Relaxed surfaces of Ba2MnWO6 (Fm-3m)

Miller indices refer to the conventional cell with roughly a = 8.3 Å. A slab's termination, or an adsorbate's site, needn't be the most stable one. Unless it was free, the lattice is the bulk crystal's, which may come from another functional.

A (111) slab with H added as an adsorbate (8 Ba, 1 H, 4 Mn, 24 O and 4 W atoms, net moment 0.3 μB), relaxed in r2SCAN with the first 29 atoms held:
41
Lattice="5.8005 0 0 0 10.0468 0 0 0 25.2721" pbc="T T F"
Mn 0 10.03 7.128
O 0 1.753 7.831
O 1.529 9.164 7.825
O 4.272 9.164 7.825
Ba 0 6.59 7.885
O 2.9 6.824 7.949
Ba 2.9 1.785 7.998
O 1.367 4.127 7.955
O 4.434 4.127 7.955
W 0 3.394 8.92
W 2.9 8.326 8.983
O 1.36 2.529 10.116
O 4.441 2.529 10.116
O 0 4.942 10.121
Ba 2.9 4.993 10.134
O 1.514 7.616 10.102
O 4.287 7.616 10.102
O 2.9 9.979 10.058
Ba 0 0.035 10.374
Mn 2.9 1.674 11.386
Mn 0 6.698 11.386
Ba 0 3.314 12.398
Ba 2.9 8.402 12.638
O 1.36 0.82 12.656
O 4.441 0.82 12.656
O 2.9 3.416 12.714
O 1.514 5.779 12.67
O 4.287 5.779 12.67
O 0 8.454 12.651
W 2.912 4.952 13.733
W 5.794 9.996 13.842
O 4.419 9.196 14.808
O 1.377 9.269 14.819
Ba 2.896 1.457 14.914
O 5.764 1.571 14.922
O 1.543 4.307 14.926
O 4.276 4.313 14.919
Ba 0.07 6.743 14.903
O 2.834 6.693 14.936
H 3.128 7.585 15.173
Mn 0.008 3.351 15.645

A (111) slab with H added as an adsorbate (8 Ba, 1 H, 4 Mn, 24 O and 4 W atoms, net moment 1 μB), relaxed in r2SCAN with the first 29 atoms held:
41
Lattice="5.8005 0 0 0 10.0468 0 0 0 25.2721" pbc="T T F"
Mn 0 10.03 7.128
O 0 1.753 7.831
O 1.529 9.164 7.825
O 4.272 9.164 7.825
Ba 0 6.59 7.885
O 2.9 6.824 7.949
Ba 2.9 1.785 7.998
O 1.367 4.127 7.955
O 4.434 4.127 7.955
W 0 3.394 8.92
W 2.9 8.326 8.983
O 1.36 2.529 10.116
O 4.441 2.529 10.116
O 0 4.942 10.121
Ba 2.9 4.993 10.134
O 1.514 7.616 10.102
O 4.287 7.616 10.102
O 2.9 9.979 10.058
Ba 0 0.035 10.374
Mn 2.9 1.674 11.386
Mn 0 6.698 11.386
Ba 0 3.314 12.398
Ba 2.9 8.402 12.638
O 1.36 0.82 12.656
O 4.441 0.82 12.656
O 2.9 3.416 12.714
O 1.514 5.779 12.67
O 4.287 5.779 12.67
O 0 8.454 12.651
W 2.901 5.058 13.758
W 0 10.033 13.851
Ba 2.9 1.586 14.82
O 1.357 9.291 14.827
O 4.444 9.29 14.827
O 5.8 1.69 14.903
O 1.545 4.109 14.887
O 4.258 4.113 14.886
O 2.898 6.5 14.871
Ba 0.002 6.848 14.994
Mn 0.001 3.483 15.639
H 0.001 4.468 16.907

A (111) slab with H added as an adsorbate (8 Ba, 1 H, 4 Mn, 24 O and 4 W atoms, net moment 0.4 μB), relaxed in r2SCAN with the first 29 atoms held:
41
Lattice="5.8005 0 0 0 10.0468 0 0 0 25.2721" pbc="T T F"
Mn 0 10.03 7.128
O 0 1.753 7.831
O 1.529 9.164 7.825
O 4.272 9.164 7.825
Ba 0 6.59 7.885
O 2.9 6.824 7.949
Ba 2.9 1.785 7.998
O 1.367 4.127 7.955
O 4.434 4.127 7.955
W 0 3.394 8.92
W 2.9 8.326 8.983
O 1.36 2.529 10.116
O 4.441 2.529 10.116
O 0 4.942 10.121
Ba 2.9 4.993 10.134
O 1.514 7.616 10.102
O 4.287 7.616 10.102
O 2.9 9.979 10.058
Ba 0 0.035 10.374
Mn 2.9 1.674 11.386
Mn 0 6.698 11.386
Ba 0 3.314 12.398
Ba 2.9 8.402 12.638
O 1.36 0.82 12.656
O 4.441 0.82 12.656
O 2.9 3.416 12.714
O 1.514 5.779 12.67
O 4.287 5.779 12.67
O 0 8.454 12.651
W 2.9 4.941 13.721
W 0 10.03 13.849
Ba 0 6.818 14.843
O 1.364 9.287 14.828
O 4.435 9.286 14.827
Ba 2.899 1.445 14.938
O 5.8 1.633 14.893
O 1.548 4.334 14.94
O 4.255 4.336 14.938
O 2.899 6.705 14.869
Mn 0 3.406 15.661
H 2.9 6.531 15.815

A (111) slab (8 Ba, 4 Mn, 24 O and 4 W atoms), relaxed in HSE06+D4 with the first 29 atoms held:
40
Lattice="5.8005 0 0 0 10.0468 0 0 0 25.2721" pbc="T T F"
Mn 0 10.03 7.128
O 0 1.753 7.831
O 1.529 9.164 7.825
O 4.272 9.164 7.825
Ba 0 6.59 7.885
O 2.9 6.824 7.949
Ba 2.9 1.785 7.998
O 1.367 4.127 7.955
O 4.434 4.127 7.955
W 0 3.394 8.92
W 2.9 8.326 8.983
O 1.36 2.529 10.116
O 4.441 2.529 10.116
O 0 4.942 10.121
Ba 2.9 4.993 10.134
O 1.514 7.616 10.102
O 4.287 7.616 10.102
O 2.9 9.979 10.058
Ba 0 0.035 10.374
Mn 2.9 1.674 11.386
Mn 0 6.698 11.386
Ba 0 3.314 12.398
Ba 2.9 8.402 12.638
O 1.36 0.82 12.656
O 4.441 0.82 12.656
O 2.9 3.416 12.714
O 1.514 5.779 12.67
O 4.287 5.779 12.67
O 0 8.454 12.651
W 2.9 5.069 13.779
W 0 10.004 13.84
Ba 2.9 1.559 14.73
O 2.9 6.568 14.796
Ba 0 6.81 14.839
O 1.36 9.272 14.795
O 4.441 9.272 14.795
O 0 1.587 14.921
O 1.539 4.238 14.928
O 4.261 4.238 14.928
Mn 0 3.367 15.624

A (111) slab with H added as an adsorbate (8 Ba, 1 H, 4 Mn, 24 O and 4 W atoms, net moment 1 μB), relaxed in HSE06+D4 with the first 29 atoms held:
41
Lattice="5.8005 0 0 0 10.0468 0 0 0 25.2721" pbc="T T F"
Mn 0 10.03 7.128
O 0 1.753 7.831
O 1.529 9.164 7.825
O 4.272 9.164 7.825
Ba 0 6.59 7.885
O 2.9 6.824 7.949
Ba 2.9 1.785 7.998
O 1.367 4.127 7.955
O 4.434 4.127 7.955
W 0 3.394 8.92
W 2.9 8.326 8.983
O 1.36 2.529 10.116
O 4.441 2.529 10.116
O 0 4.942 10.121
Ba 2.9 4.993 10.134
O 1.514 7.616 10.102
O 4.287 7.616 10.102
O 2.9 9.979 10.058
Ba 0 0.035 10.374
Mn 2.9 1.674 11.386
Mn 0 6.698 11.386
Ba 0 3.314 12.398
Ba 2.9 8.402 12.638
O 1.36 0.82 12.656
O 4.441 0.82 12.656
O 2.9 3.416 12.714
O 1.514 5.779 12.67
O 4.287 5.779 12.67
O 0 8.454 12.651
W 2.901 5.055 13.745
W 0 10.038 13.838
Ba 2.9 1.591 14.777
O 1.348 9.298 14.806
O 4.453 9.297 14.806
O 5.8 1.688 14.878
O 1.553 4.106 14.864
O 4.25 4.109 14.863
O 2.898 6.488 14.85
Ba 0.002 6.86 14.95
Mn 0.001 3.485 15.613
H 0.001 4.489 16.865
